Relaxed structures from a DFT study of Te on Si's site at the coherent twin boundary on (111) in SiC (F-43m)

They can include metastable forms and reference structures, such as a clean host or a free molecule. Learned potentials proposed many of the starting structures, and made any amorphous part.

A guest at one site (C168Si167Te), relaxed in r2SCAN:
336
Lattice="9.2414 -5.3355 0 0 10.671 0 0 0 35.2273" pbc="T T T"
Si 7.678 -2.606 0.001
Si 3.148 -0.017 0.005
Si 7.65 2.615 0.001
Si 1.56 2.734 0.006
Si 6.09 5.316 0.001
Si 1.583 7.952 0.001
C 4.625 -2.667 1.881
C 7.704 -2.667 1.881
C 3.088 0.002 1.884
C 6.165 0.001 1.88
C 1.547 2.672 1.884
C 4.624 2.669 1.88
C 7.705 2.668 1.88
C 0.003 5.338 1.881
C 3.084 5.338 1.88
C 6.163 5.338 1.88
C 1.543 8.004 1.882
C 0.01 0.005 2.049
Si 6.161 -3.553 2.516
Si 4.635 -0.891 2.518
Si 7.705 -0.879 2.517
Si 3.09 1.783 2.517
Si 6.159 1.775 2.516
Si 4.617 4.445 2.516
Si 1.546 4.459 2.518
Si 0.004 7.111 2.516
Si 3.092 7.111 2.517
Si 1.596 -0.914 2.558
Si 0.007 1.838 2.558
Si 7.659 4.421 2.555
C 6.17 -3.553 4.399
C 1.557 -0.889 4.422
C 4.631 -0.886 4.401
C 7.71 -0.884 4.401
C 0.009 1.792 4.422
C 3.089 1.783 4.4
C 6.168 1.783 4.4
C 4.629 4.45 4.4
C 7.705 4.448 4.419
C 1.548 4.453 4.401
C 0.009 7.119 4.399
C 3.09 7.118 4.401
Si 7.706 -4.438 5.037
Si 3.099 -1.78 5.04
Si 6.172 -1.774 5.029
Si 1.555 0.897 5.037
Si 4.63 0.893 5.029
Si 7.709 0.895 5.028
Si 0.009 3.573 5.04
Si 3.088 3.562 5.029
Si 6.161 3.557 5.038
Si 1.55 6.231 5.029
Si 4.63 6.228 5.028
Si 0.01 8.891 5.037
C 7.711 -4.441 6.918
C 3.094 -1.775 6.921
C 6.172 -1.774 6.915
C 1.551 0.895 6.919
C 4.631 0.894 6.915
C 7.711 0.895 6.914
C 0.01 3.566 6.921
C 3.09 3.562 6.915
C 6.169 3.561 6.92
C 1.55 6.231 6.915
C 4.631 6.23 6.914
C 0.01 8.897 6.918
Si 4.633 -2.664 7.549
Si 7.711 -2.661 7.549
Si 0.01 0.005 7.549
Si 3.092 0.005 7.549
Si 6.171 0.005 7.546
Si 1.55 2.675 7.549
Si 4.629 2.672 7.549
Si 7.71 2.672 7.549
Si 0.01 5.344 7.549
Si 3.09 5.341 7.546
Si 6.17 5.34 7.549
Si 1.551 8.008 7.549
C 4.631 -2.664 9.44
C 7.711 -2.663 9.44
C 0.009 0.005 9.44
C 3.09 0.005 9.44
C 6.17 0.005 9.439
C 1.55 2.673 9.44
C 4.629 2.672 9.44
C 7.71 2.672 9.44
C 0.009 5.342 9.44
C 3.09 5.34 9.439
C 6.17 5.34 9.44
C 1.55 8.008 9.44
Si 7.71 -4.442 10.065
Si 3.09 -1.774 10.065
Si 6.17 -1.774 10.065
Si 1.549 0.894 10.065
Si 4.63 0.894 10.065
Si 7.71 0.894 10.065
Si 0.009 3.562 10.065
Si 3.089 3.562 10.065
Si 6.169 3.561 10.065
Si 1.549 6.23 10.065
Si 4.63 6.229 10.065
Si 0.009 8.897 10.065
C 7.708 -4.443 11.951
C 3.087 -1.775 11.951
C 6.168 -1.775 11.951
C 1.547 0.893 11.951
C 4.627 0.892 11.951
C 7.708 0.893 11.951
C 0.007 3.561 11.951
C 3.087 3.56 11.951
C 6.167 3.56 11.951
C 1.547 6.228 11.951
C 4.627 6.228 11.951
C 0.007 8.896 11.951
Si 6.167 -3.554 12.578
Si 1.547 -0.886 12.578
Si 4.627 -0.886 12.578
Si 7.707 -0.886 12.578
Si 0.006 1.782 12.578
Si 3.087 1.782 12.578
Si 6.167 1.782 12.578
Si 1.547 4.449 12.578
Si 4.627 4.449 12.578
Si 7.707 4.449 12.578
Si 0.006 7.117 12.578
Si 3.087 7.117 12.578
C 6.165 -3.555 14.464
C 1.545 -0.887 14.464
C 4.625 -0.887 14.464
C 7.706 -0.887 14.464
C 0.004 1.78 14.464
C 3.085 1.78 14.464
C 6.165 1.78 14.464
C 1.545 4.448 14.464
C 4.625 4.448 14.464
C 7.705 4.448 14.464
C 0.004 7.116 14.464
C 3.085 7.116 14.464
Si 4.625 -2.666 15.091
Si 7.705 -2.666 15.091
Si 0.004 0.002 15.091
Si 3.084 0.002 15.091
Si 6.165 0.002 15.091
Si 1.544 2.669 15.091
Si 4.625 2.669 15.091
Si 7.705 2.669 15.091
Si 0.004 5.337 15.091
Si 3.084 5.337 15.091
Si 6.165 5.337 15.091
Si 1.544 8.005 15.091
C 4.623 -2.667 16.977
C 7.703 -2.667 16.977
C 0.002 0.001 16.977
C 3.082 0.001 16.977
C 6.163 0.001 16.977
C 1.542 2.668 16.977
C 4.623 2.668 16.977
C 7.703 2.668 16.977
C 0.002 5.336 16.977
C 3.082 5.336 16.977
C 6.163 5.336 16.977
C 1.542 8.004 16.977
Si 7.703 -4.446 17.604
Si 3.082 -1.778 17.604
Si 6.163 -1.778 17.604
Si 1.542 0.89 17.604
Si 4.622 0.89 17.604
Si 7.703 0.89 17.604
Si 0.002 3.557 17.604
Si 3.082 3.557 17.604
Si 6.163 3.557 17.604
Si 1.542 6.225 17.604
Si 4.622 6.225 17.604
Si 0.002 8.893 17.604
C 7.701 -4.447 19.49
C 3.08 -1.779 19.49
C 6.161 -1.779 19.49
C 1.54 0.889 19.49
C 4.62 0.888 19.49
C 7.701 0.889 19.49
C 0 3.556 19.49
C 3.08 3.556 19.49
C 6.161 3.556 19.49
C 1.54 6.224 19.49
C 4.62 6.224 19.49
C 0 8.892 19.49
Si 4.62 -0.89 20.117
Si 7.7 -0.89 20.117
Si -0.001 1.778 20.117
Si 3.08 1.778 20.117
Si 6.16 1.778 20.117
Si 1.539 4.445 20.117
Si 4.62 4.445 20.117
Si 7.7 4.445 20.117
Si -0.001 7.113 20.117
Si 3.08 7.113 20.117
Si 6.16 7.113 20.117
Si 1.539 9.781 20.117
C 9.239 -3.559 22.003
C 4.618 -0.891 22.003
C 7.698 -0.891 22.003
C 3.078 1.776 22.003
C 6.158 1.776 22.003
C 9.239 1.776 22.003
C 1.537 4.444 22.003
C 4.618 4.444 22.003
C 7.698 4.444 22.003
C 3.078 7.112 22.003
C 6.158 7.112 22.003
C 1.538 9.78 22.003
Si 7.698 -2.67 22.629
Si 3.077 -0.002 22.629
Si 6.158 -0.002 22.629
Si 9.238 -0.002 22.629
Si 1.537 2.665 22.629
Si 4.618 2.665 22.629
Si 7.698 2.665 22.629
Si 3.077 5.333 22.629
Si 6.158 5.333 22.629
Si 9.238 5.333 22.629
Si 1.537 8.001 22.629
Si 4.618 8.001 22.629
C 7.696 -2.671 24.515
C 3.076 -0.003 24.515
C 6.156 -0.003 24.515
C 9.236 -0.004 24.515
C 1.536 2.664 24.515
C 4.616 2.664 24.515
C 7.696 2.664 24.515
C 3.075 5.332 24.515
C 6.156 5.332 24.515
C 9.236 5.332 24.515
C 1.535 8 24.515
C 4.616 8 24.515
Si 6.155 -1.782 25.147
Si 9.236 -1.783 25.146
Si 1.535 0.886 25.147
Si 4.615 0.886 25.147
Si 7.696 0.885 25.147
Si 3.075 3.554 25.147
Si 6.156 3.553 25.146
Si 9.236 3.553 25.146
Si 1.535 6.221 25.147
Si 4.615 6.221 25.147
Si 7.696 6.221 25.146
Si 3.075 8.889 25.146
C 6.153 -1.783 27.039
C 9.234 -1.785 27.037
C 1.533 0.885 27.039
C 4.614 0.885 27.039
C 7.694 0.884 27.039
C 3.074 3.552 27.039
C 6.154 3.553 27.037
C 9.234 3.552 27.038
C 1.533 6.219 27.039
C 4.613 6.22 27.039
C 7.694 6.22 27.038
C 3.072 8.888 27.037
Si 7.693 -2.673 27.662
Si 3.073 -0.005 27.663
Si 6.153 -0.005 27.665
Si 9.234 -0.007 27.662
Si 1.533 2.663 27.663
Si 4.615 2.664 27.663
Si 7.693 2.662 27.662
Si 3.073 5.331 27.665
Si 6.153 5.331 27.662
Si 9.234 5.331 27.661
Si 1.533 7.998 27.662
Si 4.611 8 27.662
C 7.692 -2.674 29.55
C 9.233 -0.011 29.547
C 4.617 2.665 29.548
C 7.693 2.661 29.549
C 6.151 5.331 29.549
C 1.531 7.997 29.55
C 4.607 8.001 29.547
C 3.073 -0.004 29.551
C 6.153 -0.006 29.552
C 1.533 2.662 29.551
C 3.072 5.33 29.552
C 9.233 5.33 29.55
Si 9.233 -3.561 30.169
Si 4.612 -0.894 30.178
Si 7.692 -0.896 30.178
Si 3.079 1.777 30.169
Si 6.154 1.772 30.178
Si 9.233 1.764 30.166
Si 1.533 4.44 30.178
Si 4.613 4.443 30.178
Si 7.69 4.439 30.167
Si 3.071 7.109 30.178
Si 6.145 7.113 30.166
Si 1.534 9.776 30.169
C 9.234 -3.561 32.069
C 4.611 -0.892 32.068
C 7.693 -0.898 32.067
C 3.089 1.783 32.057
C 6.157 1.774 32.067
C 9.234 1.755 32.052
C 1.534 4.438 32.068
C 4.615 4.445 32.067
C 7.691 4.44 32.065
C 3.069 7.11 32.067
C 6.137 7.118 32.052
C 1.533 9.777 32.069
Si 1.557 0.898 32.633
Si 9.233 3.526 32.628
Si 7.671 6.232 32.628
Si 6.15 -1.778 32.692
Si 9.235 -1.778 32.694
Si 4.623 0.885 32.693
Si 7.692 0.878 32.692
Si 6.148 3.549 32.693
Si 3.079 3.56 32.693
Si 1.536 6.214 32.692
Si 4.606 6.221 32.692
Si 3.078 8.886 32.694
C 1.678 0.968 34.539
C 9.231 3.397 34.528
C 7.558 6.295 34.528
C 6.142 -1.772 34.583
C 9.238 -1.784 34.587
C 4.637 0.893 34.584
C 7.695 0.866 34.583
C 3.092 3.568 34.584
C 6.157 3.554 34.585
C 1.537 6.204 34.583
C 4.598 6.23 34.583
C 3.074 8.892 34.587
Si 6.16 -0.004 35.221
Si 9.239 -0.003 35.223
Si 4.618 2.665 35.222
Si 3.077 5.335 35.221
Te 9.238 5.333 35.22
Si 4.618 8.001 35.223
